Relaxed crystal structures

Cr2WO6 (P-31m), relaxed in r2SCAN:
{"group": "P-31m", "cell": {"a": 4.862, "c": 4.368}, "sites": [["W", "1a", 0, 0, 0], ["Cr", "2d", "1/3", "2/3", 0.5], ["O", "6k", 0.3246, 0, 0.252]]}

CoAlWO6 (P312), relaxed in r2SCAN:
{"group": "P312", "cell": {"a": 4.746, "c": 4.271}, "sites": [["W", "1a", 0, 0, 0], ["Co", "1d", "1/3", "2/3", 0.5], ["Al", "1f", "2/3", "1/3", 0.5], ["O", "6l", 0.3334, 0.0019, 0.2586]]}

TiWCo2Si2 (I-42d), no spin, relaxed in r2SCAN:
{"group": "I-42d", "cell": {"a": 5.505, "c": 11.019}, "sites": [["Ti", "4a", 0, 0, 0], ["W", "4b", 0, 0, 0.5], ["Co", "8d", 0.2582, 0.25, 0.125], ["Si", "8c", 0, 0, 0.2486]]}

TiWCo2Ge2 (I-42d), relaxed in r2SCAN:
{"group": "I-42d", "cell": {"a": 5.584, "c": 11.178}, "sites": [["Ti", "4a", 0, 0, 0], ["W", "4b", 0, 0, 0.5], ["Co", "8d", 0.2602, 0.25, 0.125], ["Ge", "8c", 0, 0, 0.2473]]}

TiWCo2Si2 (I-42d), relaxed in r2SCAN:
{"group": "I-42d", "cell": {"a": 5.505, "c": 11.019}, "sites": [["Ti", "4a", 0, 0, 0], ["W", "4b", 0, 0, 0.5], ["Co", "8d", 0.2582, 0.25, 0.125], ["Si", "8c", 0, 0, 0.2486]]}

TiWCo2Si2 (P21/m), no spin, relaxed in r2SCAN:
{"group": "P2_1/m", "cell": {"a": 6.069, "b": 3.595, "c": 6.867, "beta": 90.55}, "sites": [["W", "2e", 0.0222, 0.25, 0.6752], ["Ti", "2e", 0.521, 0.25, 0.8174], ["Co", "2e", 0.1399, 0.25, 0.0612], ["Co", "2e", 0.6432, 0.25, 0.4375], ["Si", "2e", 0.7725, 0.25, 0.1191], ["Si", "2e", 0.2733, 0.25, 0.3788]]}
